Relaxed structures from a DFT study of the (33-62)[1-100] symmetric tilt grain boundary in hcp Ru

They can include metastable forms and reference structures, such as a clean host or a free molecule. Learned potentials proposed many of the starting structures, and made any amorphous part.

One form of the boundary (Ru108), relaxed in r2SCAN:
108
Lattice="4.6836 0 0 0 13.0698 0 0 0 24.3973" pbc="T T T"
Ru 3.112 1.177 0.19
Ru 3.914 7.712 0.19
Ru 0.774 5.636 0.701
Ru 1.568 12.171 0.701
Ru 3.883 3.55 1.103
Ru 3.143 10.085 1.103
Ru 0.756 1.454 1.495
Ru 1.586 7.989 1.495
Ru 3.114 5.898 2.028
Ru 3.912 12.433 2.028
Ru 1.535 3.843 2.425
Ru 0.807 10.377 2.425
Ru 3.079 1.717 2.786
Ru 3.946 8.252 2.786
Ru 0.775 6.157 3.379
Ru 1.567 12.692 3.379
Ru 3.855 4.114 3.759
Ru 3.171 10.649 3.759
Ru 0.714 2.02 4.045
Ru 1.628 8.555 4.045
Ru 3.101 6.389 4.755
Ru 3.924 12.924 4.755
Ru 1.471 4.367 5.192
Ru 0.87 10.902 5.192
Ru 2.99 2.238 5.277
Ru 4.035 8.773 5.277
Ru 0.648 2.238 6.475
Ru 1.693 8.773 6.475
Ru 3.813 4.367 6.56
Ru 3.212 10.902 6.56
Ru 0.759 6.389 6.996
Ru 1.583 12.924 6.996
Ru 3.055 2.02 7.707
Ru 3.97 8.555 7.707
Ru 1.513 4.114 7.992
Ru 0.829 10.649 7.992
Ru 3.116 6.157 8.372
Ru 3.909 12.692 8.372
Ru 0.737 1.717 8.965
Ru 1.605 8.252 8.965
Ru 3.877 3.843 9.326
Ru 3.149 10.377 9.326
Ru 0.772 5.898 9.723
Ru 1.57 12.433 9.723
Ru 3.098 1.454 10.257
Ru 3.928 7.989 10.257
Ru 1.541 3.55 10.648
Ru 0.801 10.085 10.648
Ru 3.116 5.636 11.051
Ru 3.91 12.171 11.051
Ru 0.77 1.177 11.561
Ru 1.572 7.712 11.561
Ru 3.883 3.267 11.975
Ru 3.143 9.802 11.975
Ru 0.77 5.358 12.389
Ru 1.572 11.893 12.389
Ru 3.116 0.899 12.899
Ru 3.91 7.434 12.899
Ru 1.541 2.985 13.302
Ru 0.801 9.519 13.302
Ru 3.098 5.081 13.693
Ru 3.928 11.615 13.693
Ru 0.772 0.637 14.227
Ru 1.57 7.171 14.227
Ru 3.877 2.692 14.624
Ru 3.149 9.227 14.624
Ru 0.737 4.818 14.985
Ru 1.605 11.353 14.985
Ru 3.116 0.378 15.578
Ru 3.909 6.913 15.578
Ru 1.513 2.421 15.958
Ru 0.829 8.956 15.958
Ru 3.055 4.515 16.243
Ru 3.97 11.05 16.243
Ru 0.759 0.146 16.954
Ru 1.583 6.681 16.954
Ru 3.813 2.167 17.39
Ru 3.212 8.702 17.39
Ru 0.648 4.297 17.475
Ru 1.693 10.832 17.475
Ru 2.99 4.297 18.673
Ru 4.035 10.832 18.673
Ru 1.471 2.167 18.759
Ru 0.87 8.702 18.759
Ru 3.101 0.146 19.195
Ru 3.924 6.681 19.195
Ru 0.714 4.515 19.905
Ru 1.628 11.05 19.905
Ru 3.855 2.421 20.191
Ru 3.171 8.956 20.191
Ru 0.775 0.378 20.571
Ru 1.567 6.913 20.571
Ru 3.079 4.818 21.164
Ru 3.946 11.353 21.164
Ru 1.535 2.692 21.525
Ru 0.807 9.227 21.525
Ru 3.114 0.637 21.922
Ru 3.912 7.171 21.922
Ru 0.756 5.081 22.456
Ru 1.586 11.615 22.456
Ru 3.883 2.985 22.847
Ru 3.143 9.519 22.847
Ru 0.774 0.899 23.25
Ru 1.568 7.434 23.25
Ru 3.112 5.358 23.76
Ru 3.914 11.893 23.76
Ru 1.541 3.267 24.174
Ru 0.801 9.802 24.174

One form of the boundary (Ru106), relaxed in r2SCAN:
106
Lattice="4.6836 0 0 0 13.0698 0 0 0 23.7712" pbc="T T T"
Ru 2.523 2.764 0.168
Ru 3.334 9.357 0.405
Ru 0.211 7.255 0.728
Ru 1.006 0.698 0.772
Ru 3.317 5.137 0.984
Ru 2.544 11.692 1.309
Ru 0.131 3.05 1.505
Ru 0.989 9.628 1.751
Ru 2.539 7.556 2.032
Ru 3.373 0.95 2.081
Ru 0.989 5.421 2.337
Ru 2.482 3.379 2.695
Ru 0.16 11.935 2.703
Ru 3.37 9.82 3.147
Ru 1.085 1.316 3.359
Ru 0.238 7.741 3.38
Ru 3.358 5.713 3.513
Ru 2.436 12.182 3.939
Ru 4.587 3.559 4.122
Ru 1.062 9.952 4.457
Ru 3.648 1.19 4.77
Ru 2.639 7.83 4.809
Ru 1.123 5.84 4.939
Ru 2.113 3.163 5.284
Ru 4.484 11.85 5.476
Ru 3.513 5.212 5.895
Ru 1.325 0.76 6.003
Ru 3.812 9.415 6.246
Ru 4.454 2.8 6.629
Ru 2.194 11.422 6.684
Ru 1.278 4.783 7.14
Ru 4.54 6.976 7.3
Ru 3.679 0.443 7.377
Ru 1.4 9.063 7.509
Ru 2.112 2.451 7.898
Ru 4.52 11.149 8.111
Ru 3.63 4.528 8.408
Ru 2.171 6.704 8.608
Ru 1.346 0.115 8.652
Ru 3.733 8.789 8.929
Ru 4.47 2.178 9.228
Ru 2.159 10.84 9.381
Ru 1.321 4.265 9.681
Ru 4.505 6.423 9.933
Ru 3.683 12.902 9.987
Ru 1.384 8.522 10.254
Ru 2.131 1.905 10.505
Ru 4.502 10.572 10.758
Ru 3.682 3.983 10.962
Ru 2.154 6.124 11.235
Ru 1.347 12.655 11.314
Ru 3.72 8.218 11.615
Ru 4.468 1.638 11.861
Ru 2.161 10.306 12.053
Ru 1.35 3.712 12.291
Ru 4.472 5.815 12.613
Ru 3.678 12.372 12.658
Ru 1.367 7.932 12.87
Ru 2.14 1.378 13.195
Ru 4.553 10.02 13.391
Ru 3.694 3.441 13.636
Ru 2.145 5.513 13.918
Ru 1.311 12.119 13.967
Ru 3.695 7.648 14.223
Ru 4.524 1.135 14.589
Ru 2.202 9.691 14.581
Ru 1.314 3.25 15.032
Ru 3.598 11.754 15.245
Ru 4.446 5.329 15.266
Ru 1.326 7.357 15.398
Ru 2.247 0.888 15.824
Ru 0.096 9.511 16.008
Ru 3.621 3.118 16.343
Ru 2.044 5.24 16.694
Ru 1.036 11.88 16.655
Ru 3.561 7.23 16.825
Ru 2.571 9.906 17.17
Ru 0.2 1.22 17.362
Ru 1.171 7.858 17.781
Ru 3.358 12.31 17.889
Ru 0.872 3.654 18.131
Ru 0.23 10.27 18.514
Ru 2.489 1.648 18.569
Ru 3.405 8.286 19.026
Ru 0.144 6.093 19.186
Ru 1.005 12.627 19.263
Ru 3.284 4.007 19.394
Ru 2.572 10.619 19.784
Ru 0.164 1.921 19.996
Ru 1.054 8.541 20.294
Ru 2.513 6.366 20.494
Ru 3.338 12.955 20.537
Ru 0.951 4.281 20.814
Ru 0.213 10.892 21.114
Ru 2.524 2.23 21.266
Ru 3.362 8.805 21.566
Ru 0.179 6.647 21.819
Ru 1.001 0.168 21.873
Ru 3.299 4.548 22.14
Ru 2.553 11.165 22.39
Ru 0.182 2.497 22.644
Ru 1.002 9.087 22.847
Ru 2.529 6.946 23.121
Ru 3.337 0.415 23.199
Ru 0.964 4.852 23.5
Ru 0.216 11.431 23.746

One form of the boundary (Ru104), relaxed in r2SCAN:
104
Lattice="4.6836 0 0 0 13.0698 0 0 0 23.4389" pbc="T T T"
Ru 1.372 8.32 0.018
Ru 4.484 6.247 0.358
Ru 3.695 12.764 0.356
Ru 1.34 4.131 0.732
Ru 2.151 10.675 0.889
Ru 4.503 2.028 1.136
Ru 3.707 8.615 1.346
Ru 2.138 6.548 1.748
Ru 1.355 13.015 1.661
Ru 3.688 4.39 1.926
Ru 4.504 10.927 2.237
Ru 2.157 2.301 2.417
Ru 1.381 8.892 2.728
Ru 3.71 0.229 2.986
Ru 4.497 6.823 2.986
Ru 1.299 4.685 3.34
Ru 2.181 11.26 3.516
Ru 4.522 2.592 3.727
Ru 3.683 9.114 4.151
Ru 1.351 0.546 4.254
Ru 3.615 4.994 4.429
Ru 1.983 7.054 4.508
Ru 4.533 11.543 4.903
Ru 2.181 2.857 4.967
Ru 1.417 9.553 5.394
Ru 3.716 0.899 5.624
Ru 0.111 3.641 6.147
Ru 2.195 11.988 6.141
Ru 3.269 5.832 6.53
Ru 0.262 7.8 6.658
Ru 1.241 1.326 6.826
Ru 3.382 9.929 7.062
Ru 2.475 3.524 7.428
Ru 0.075 12.162 7.566
Ru 0.968 5.563 7.759
Ru 2.513 7.659 8.114
Ru 3.393 1.195 8.226
Ru 1 9.738 8.332
Ru 0.181 3.227 8.687
Ru 2.489 11.816 8.856
Ru 3.315 5.312 9.12
Ru 0.187 7.424 9.374
Ru 1.038 0.856 9.451
Ru 3.322 9.508 9.753
Ru 2.521 2.943 10.002
Ru 0.184 11.581 10.191
Ru 0.974 5.034 10.382
Ru 2.539 7.14 10.75
Ru 3.337 0.58 10.764
Ru 0.962 9.233 11.066
Ru 0.191 2.668 11.299
Ru 2.536 11.303 11.535
Ru 3.312 4.749 11.737
Ru 0.989 0.306 12.075
Ru 0.2 6.823 12.077
Ru 3.344 8.939 12.451
Ru 2.533 2.395 12.609
Ru 0.18 11.042 12.855
Ru 0.977 4.455 13.065
Ru 3.328 0.055 13.381
Ru 2.546 6.522 13.467
Ru 0.996 8.679 13.646
Ru 0.18 2.143 13.957
Ru 2.526 10.768 14.136
Ru 3.302 4.178 14.448
Ru 0.186 6.247 14.705
Ru 0.974 12.841 14.705
Ru 3.384 8.385 15.06
Ru 2.502 1.81 15.235
Ru 0.161 10.478 15.446
Ru 1 3.956 15.87
Ru 3.332 12.524 15.973
Ru 1.068 8.076 16.149
Ru 2.701 6.016 16.227
Ru 0.151 1.527 16.622
Ru 2.503 10.213 16.686
Ru 3.267 3.517 17.113
Ru 0.968 12.171 17.344
Ru 2.489 1.082 17.861
Ru 4.572 9.429 17.867
Ru 1.415 7.237 18.249
Ru 4.421 5.27 18.378
Ru 3.443 11.744 18.545
Ru 1.301 3.14 18.781
Ru 2.209 9.546 19.148
Ru 4.609 0.908 19.285
Ru 3.715 7.507 19.478
Ru 2.17 5.411 19.834
Ru 1.291 11.875 19.946
Ru 3.684 3.332 20.051
Ru 4.502 9.843 20.407
Ru 2.195 1.253 20.575
Ru 1.369 7.757 20.84
Ru 4.497 5.646 21.093
Ru 3.646 12.214 21.17
Ru 1.362 3.562 21.472
Ru 2.163 10.127 21.721
Ru 4.5 1.488 21.911
Ru 3.709 8.036 22.102
Ru 2.145 5.93 22.469
Ru 1.346 12.49 22.483
Ru 3.722 3.837 22.786
Ru 4.492 10.402 23.019
Ru 2.148 1.767 23.254

One form of the boundary (Ru218), relaxed in r2SCAN:
218
Lattice="9.3673 0 0 0 13.0698 0 0 0 24.622" pbc="T T T"
Ru 1.596 1.504 0.355
Ru 6.271 1.497 0.388
Ru 0.762 8.043 0.378
Ru 5.445 8.046 0.38
Ru 3.899 5.956 0.915
Ru 8.596 5.974 0.903
Ru 3.155 12.477 0.885
Ru 7.808 12.484 0.866
Ru 0.804 3.899 1.318
Ru 5.463 3.919 1.284
Ru 1.557 10.398 1.256
Ru 6.229 10.43 1.301
Ru 3.924 1.784 1.682
Ru 8.626 1.794 1.693
Ru 3.087 8.29 1.684
Ru 7.77 8.313 1.699
Ru 0.913 12.71 2.039
Ru 5.447 12.733 2.211
Ru 1.557 6.216 2.276
Ru 6.235 6.226 2.256
Ru 7.817 4.225 2.614
Ru 3.151 4.156 2.663
Ru 3.849 10.669 2.655
Ru 8.522 10.812 2.734
Ru 1.599 2.049 2.937
Ru 6.286 2.152 2.92
Ru 5.398 8.588 2.944
Ru 0.692 8.663 2.934
Ru 3.921 6.439 3.648
Ru 3.139 12.967 3.646
Ru 8.616 6.462 3.653
Ru 9.293 0.095 4.137
Ru 0.867 4.442 4.124
Ru 5.536 4.419 4.119
Ru 6.075 10.842 4.124
Ru 1.49 10.905 4.087
Ru 6.997 0.065 4.166
Ru 4.018 2.287 4.187
Ru 8.639 2.467 4.159
Ru 2.99 8.787 4.198
Ru 7.678 8.839 4.202
Ru 1.646 2.198 5.401
Ru 6.327 2.268 5.401
Ru 5.32 8.749 5.408
Ru 0.667 8.761 5.395
Ru 3.179 4.351 5.512
Ru 7.848 4.43 5.549
Ru 3.778 10.883 5.549
Ru 8.519 10.891 5.562
Ru 1.558 6.382 5.994
Ru 6.214 6.39 5.999
Ru 5.39 12.91 6.064
Ru 0.904 12.87 6.245
Ru 3.918 1.986 6.648
Ru 8.625 1.987 6.619
Ru 3.067 8.504 6.647
Ru 7.754 8.507 6.642
Ru 0.808 4.073 6.948
Ru 5.47 4.097 6.98
Ru 1.533 10.569 7.032
Ru 6.197 10.597 6.98
Ru 3.886 6.129 7.361
Ru 8.578 6.14 7.376
Ru 7.792 12.653 7.382
Ru 3.127 12.642 7.454
Ru 1.586 1.67 7.944
Ru 6.265 1.673 7.919
Ru 0.73 8.205 7.933
Ru 5.42 8.211 7.933
Ru 3.125 3.798 8.296
Ru 7.812 3.791 8.273
Ru 3.886 10.317 8.32
Ru 8.552 10.321 8.308
Ru 1.552 5.849 8.701
Ru 6.243 5.861 8.707
Ru 5.463 12.383 8.74
Ru 0.757 12.38 8.798
Ru 3.918 1.415 9.23
Ru 8.583 1.418 9.205
Ru 3.098 7.938 9.233
Ru 7.781 7.942 9.233
Ru 0.781 3.504 9.631
Ru 5.473 3.506 9.619
Ru 1.542 10.017 9.648
Ru 6.227 10.029 9.64
Ru 3.897 5.586 10.036
Ru 8.577 5.588 10.033
Ru 7.791 12.118 10.041
Ru 3.115 12.118 10.061
Ru 6.241 1.135 10.53
Ru 0.771 7.655 10.546
Ru 5.453 7.66 10.543
Ru 1.558 1.132 10.565
Ru 7.809 3.229 10.944
Ru 3.128 3.226 10.958
Ru 3.88 9.745 10.97
Ru 8.574 9.741 10.968
Ru 1.563 5.303 11.381
Ru 6.244 5.313 11.38
Ru 0.771 11.83 11.401
Ru 5.446 11.836 11.388
Ru 8.584 0.862 11.811
Ru 3.893 0.855 11.859
Ru 3.115 7.373 11.883
Ru 7.8 7.381 11.888
Ru 0.791 2.937 12.294
Ru 5.469 2.944 12.294
Ru 1.545 9.461 12.306
Ru 6.229 9.461 12.299
Ru 3.922 5.024 12.691
Ru 8.606 5.026 12.689
Ru 3.097 11.573 12.699
Ru 7.771 11.566 12.666
Ru 1.559 0.586 13.177
Ru 6.213 0.593 13.196
Ru 0.771 7.096 13.214
Ru 5.468 7.113 13.226
Ru 3.138 2.639 13.612
Ru 7.81 2.671 13.567
Ru 3.904 9.151 13.595
Ru 8.563 9.171 13.629
Ru 1.597 4.756 14.01
Ru 6.281 4.779 13.995
Ru 0.741 11.276 14.004
Ru 5.443 11.286 13.993
Ru 8.454 0.36 14.35
Ru 3.921 0.337 14.522
Ru 3.132 6.844 14.567
Ru 7.81 6.853 14.587
Ru 1.551 8.844 14.925
Ru 0.845 2.258 15.045
Ru 5.518 2.4 14.966
Ru 6.216 8.914 14.974
Ru 8.676 4.407 15.245
Ru 3.082 10.918 15.231
Ru 7.768 11.02 15.248
Ru 3.969 4.482 15.255
Ru 6.228 0.103 15.957
Ru 0.752 6.607 15.964
Ru 5.446 6.631 15.959
Ru 3.292 2.228 16.436
Ru 7.877 2.165 16.398
Ru 8.5 8.628 16.435
Ru 3.831 8.651 16.43
Ru 0.075 12.975 16.448
Ru 1.689 4.231 16.513
Ru 6.377 4.283 16.509
Ru 0.729 10.602 16.47
Ru 5.349 10.782 16.498
Ru 2.371 13.005 16.477
Ru 4.048 4.321 17.719
Ru 8.7 4.309 17.706
Ru 3.04 10.802 17.712
Ru 7.722 10.872 17.712
Ru 6.188 8.719 17.823
Ru 0.848 2.178 17.873
Ru 5.589 2.187 17.86
Ru 1.519 8.64 17.86
Ru 3.153 6.68 18.31
Ru 7.809 6.688 18.305
Ru 3.978 0.16 18.375
Ru 8.463 0.2 18.556
Ru 0.742 11.083 18.93
Ru 1.614 4.563 18.953
Ru 6.3 4.565 18.958
Ru 5.45 11.084 18.959
Ru 3.17 2.473 19.291
Ru 7.834 2.501 19.343
Ru 3.898 8.972 19.291
Ru 8.559 8.997 19.259
Ru 1.575 0.417 19.693
Ru 0.789 6.93 19.687
Ru 5.481 6.941 19.672
Ru 6.24 0.428 19.765
Ru 3.947 4.859 20.244
Ru 8.637 4.865 20.244
Ru 3.102 11.397 20.23
Ru 7.781 11.4 20.255
Ru 0.815 2.749 20.619
Ru 5.482 2.753 20.631
Ru 1.555 9.279 20.584
Ru 6.243 9.272 20.607
Ru 3.124 7.209 21.018
Ru 7.815 7.221 21.012
Ru 3.905 0.686 21.051
Ru 8.61 0.69 21.109
Ru 1.586 5.128 21.544
Ru 6.27 5.132 21.544
Ru 0.784 11.652 21.516
Ru 5.45 11.655 21.541
Ru 3.895 9.564 21.93
Ru 8.586 9.566 21.942
Ru 3.14 3.041 21.951
Ru 7.825 3.053 21.959
Ru 0.791 7.482 22.344
Ru 5.47 7.484 22.347
Ru 1.576 0.952 22.352
Ru 6.253 0.952 22.372
Ru 3.126 11.935 22.841
Ru 3.915 5.41 22.854
Ru 8.596 5.415 22.857
Ru 7.81 11.937 22.876
Ru 0.793 3.329 23.279
Ru 5.487 3.324 23.281
Ru 1.559 9.84 23.255
Ru 6.239 9.843 23.269
Ru 3.922 1.234 23.699
Ru 8.596 1.24 23.712
Ru 3.124 7.757 23.691
Ru 7.804 7.766 23.692
Ru 0.783 12.208 24.122
Ru 1.568 5.689 24.199
Ru 6.252 5.697 24.194
Ru 5.474 12.214 24.17
Ru 3.138 3.609 24.61
Ru 7.822 3.609 24.617
Ru 3.898 10.126 24.605
Ru 8.577 10.133 24.605

The cleaved cell (Ru108), relaxed in r2SCAN:
108
Lattice="4.6836 0 0 0 13.0698 0 0 0 37.3973" pbc="T T F"
Ru 0.797 2.279 7.023
Ru 1.546 8.814 7.023
Ru 3.897 4.362 7.391
Ru 3.13 10.897 7.391
Ru 0.762 6.498 7.826
Ru 1.581 13.033 7.826
Ru 3.148 2.015 8.172
Ru 3.879 8.55 8.172
Ru 1.575 4.094 8.591
Ru 0.768 10.629 8.591
Ru 3.09 6.196 9.046
Ru 3.937 12.731 9.046
Ru 0.773 1.743 9.531
Ru 1.57 8.278 9.531
Ru 3.893 3.818 9.918
Ru 3.134 10.353 9.918
Ru 0.771 5.906 10.387
Ru 1.572 12.441 10.387
Ru 3.125 1.46 10.839
Ru 3.902 7.995 10.839
Ru 1.555 3.534 11.272
Ru 0.788 10.069 11.272
Ru 3.116 5.632 11.694
Ru 3.911 12.167 11.694
Ru 0.782 1.177 12.174
Ru 1.561 7.712 12.174
Ru 3.891 3.255 12.595
Ru 3.136 9.79 12.595
Ru 0.77 5.352 13.015
Ru 1.574 11.887 13.015
Ru 3.124 0.898 13.504
Ru 3.904 7.433 13.504
Ru 1.547 2.978 13.917
Ru 0.796 9.513 13.917
Ru 3.105 5.077 14.318
Ru 3.923 11.612 14.318
Ru 0.777 0.631 14.846
Ru 1.567 7.166 14.846
Ru 3.877 2.683 15.247
Ru 3.151 9.218 15.247
Ru 0.739 4.813 15.614
Ru 1.605 11.347 15.614
Ru 3.121 0.371 16.2
Ru 3.906 6.906 16.2
Ru 1.517 2.413 16.578
Ru 0.826 8.947 16.578
Ru 3.058 4.505 16.867
Ru 3.969 11.04 16.867
Ru 0.765 0.137 17.571
Ru 1.579 6.672 17.571
Ru 3.815 2.156 18.014
Ru 3.212 8.691 18.014
Ru 0.652 4.285 18.098
Ru 1.692 10.82 18.098
Ru 2.993 4.285 19.299
Ru 4.034 10.82 19.299
Ru 1.473 2.156 19.383
Ru 0.87 8.691 19.383
Ru 3.106 0.137 19.826
Ru 3.921 6.672 19.826
Ru 0.717 4.505 20.53
Ru 1.627 11.04 20.53
Ru 3.859 2.413 20.819
Ru 3.168 8.947 20.819
Ru 0.779 0.371 21.197
Ru 1.564 6.906 21.197
Ru 3.08 4.813 21.784
Ru 3.947 11.347 21.784
Ru 1.535 2.683 22.151
Ru 0.809 9.218 22.151
Ru 3.119 0.631 22.551
Ru 3.909 7.166 22.551
Ru 0.763 5.077 23.079
Ru 1.581 11.612 23.079
Ru 3.889 2.978 23.481
Ru 3.138 9.513 23.481
Ru 0.782 0.898 23.893
Ru 1.562 7.433 23.893
Ru 3.112 5.352 24.382
Ru 3.915 11.887 24.382
Ru 1.549 3.255 24.802
Ru 0.794 9.79 24.802
Ru 3.124 1.177 25.224
Ru 3.903 7.712 25.224
Ru 0.775 5.632 25.703
Ru 1.569 12.167 25.703
Ru 3.897 3.534 26.125
Ru 3.13 10.069 26.125
Ru 0.783 1.46 26.558
Ru 1.561 7.995 26.558
Ru 3.113 5.906 27.01
Ru 3.914 12.441 27.01
Ru 1.551 3.818 27.48
Ru 0.792 10.353 27.48
Ru 3.115 1.743 27.867
Ru 3.912 8.278 27.867
Ru 0.748 6.196 28.352
Ru 1.595 12.731 28.352
Ru 3.917 4.094 28.807
Ru 3.11 10.629 28.807
Ru 0.806 2.015 29.225
Ru 1.537 8.55 29.225
Ru 3.104 6.498 29.572
Ru 3.923 13.033 29.572
Ru 1.556 4.362 30.006
Ru 0.788 10.897 30.006
Ru 3.139 2.279 30.374
Ru 3.888 8.814 30.374

The cleaved cell (Ru108, net moment 2.3 μB), relaxed in r2SCAN:
108
Lattice="4.6836 0 0 0 13.0698 0 0 0 37.3973" pbc="T T F"
Ru 0.795 2.282 6.627
Ru 1.678 8.793 6.698
Ru 3.914 4.357 7.009
Ru 0.771 6.539 7.441
Ru 1.568 13.009 7.51
Ru 3.779 8.556 7.747
Ru 3.142 2.004 7.771
Ru 1.568 4.101 8.203
Ru 0.766 10.602 8.25
Ru 3.102 6.201 8.646
Ru 3.893 12.71 8.638
Ru 0.773 1.713 9.125
Ru 1.582 8.262 9.185
Ru 3.89 3.803 9.527
Ru 3.118 10.343 9.499
Ru 0.778 5.894 10.006
Ru 1.578 12.424 10.014
Ru 3.128 1.445 10.436
Ru 3.915 7.985 10.447
Ru 1.559 3.517 10.874
Ru 0.782 10.065 10.887
Ru 3.118 5.622 11.297
Ru 3.909 12.164 11.29
Ru 0.778 1.166 11.782
Ru 1.56 7.697 11.795
Ru 3.89 3.245 12.201
Ru 3.128 9.789 12.176
Ru 0.772 5.337 12.621
Ru 1.573 11.883 12.634
Ru 3.121 0.893 13.109
Ru 3.906 7.428 13.103
Ru 1.547 2.969 13.525
Ru 0.797 9.508 13.524
Ru 3.106 5.069 13.926
Ru 3.921 11.603 13.918
Ru 0.776 0.622 14.457
Ru 1.564 7.158 14.454
Ru 3.15 9.209 14.848
Ru 3.878 2.676 14.852
Ru 0.737 4.805 15.22
Ru 1.605 11.339 15.218
Ru 3.119 0.367 15.808
Ru 3.908 6.898 15.808
Ru 1.513 2.407 16.19
Ru 0.826 8.941 16.181
Ru 3.056 4.496 16.472
Ru 3.971 11.033 16.468
Ru 0.763 0.134 17.186
Ru 1.581 6.669 17.18
Ru 3.814 2.157 17.624
Ru 3.213 8.689 17.618
Ru 0.652 4.282 17.706
Ru 1.692 10.817 17.7
Ru 2.994 4.29 18.908
Ru 4.033 10.823 18.897
Ru 1.474 2.159 18.993
Ru 0.87 8.693 18.986
Ru 3.109 0.141 19.434
Ru 3.923 6.674 19.432
Ru 0.717 4.508 20.138
Ru 1.626 11.046 20.132
Ru 3.858 2.418 20.427
Ru 3.168 8.951 20.42
Ru 0.778 0.377 20.806
Ru 1.566 6.907 20.803
Ru 3.08 4.814 21.396
Ru 3.948 11.351 21.382
Ru 0.807 9.22 21.748
Ru 1.536 2.689 21.764
Ru 3.119 0.635 22.157
Ru 3.91 7.167 22.154
Ru 0.762 5.079 22.691
Ru 1.579 11.612 22.678
Ru 3.889 2.981 23.092
Ru 3.141 9.512 23.07
Ru 0.782 0.901 23.499
Ru 1.562 7.434 23.494
Ru 3.112 5.355 23.993
Ru 3.915 11.893 23.976
Ru 1.547 3.258 24.419
Ru 0.791 9.791 24.408
Ru 3.123 1.184 24.832
Ru 3.905 7.706 24.828
Ru 0.778 5.63 25.319
Ru 1.573 12.18 25.309
Ru 3.896 3.535 25.747
Ru 3.13 10.065 25.695
Ru 0.783 1.463 26.176
Ru 1.567 7.994 26.173
Ru 3.116 5.906 26.632
Ru 3.917 12.44 26.588
Ru 0.78 10.349 27.045
Ru 1.548 3.827 27.1
Ru 3.118 1.728 27.491
Ru 3.924 8.271 27.453
Ru 0.756 6.186 27.973
Ru 1.585 12.725 27.968
Ru 3.101 10.612 28.298
Ru 3.908 4.104 28.441
Ru 0.795 2.007 28.834
Ru 1.533 8.57 28.837
Ru 3.115 6.536 29.195
Ru 3.941 12.958 29.206
Ru 1.576 4.345 29.629
Ru 0.903 10.915 29.723
Ru 3.118 2.247 29.984
Ru 3.89 8.914 29.979
Ru 3.015 11.222 30.77
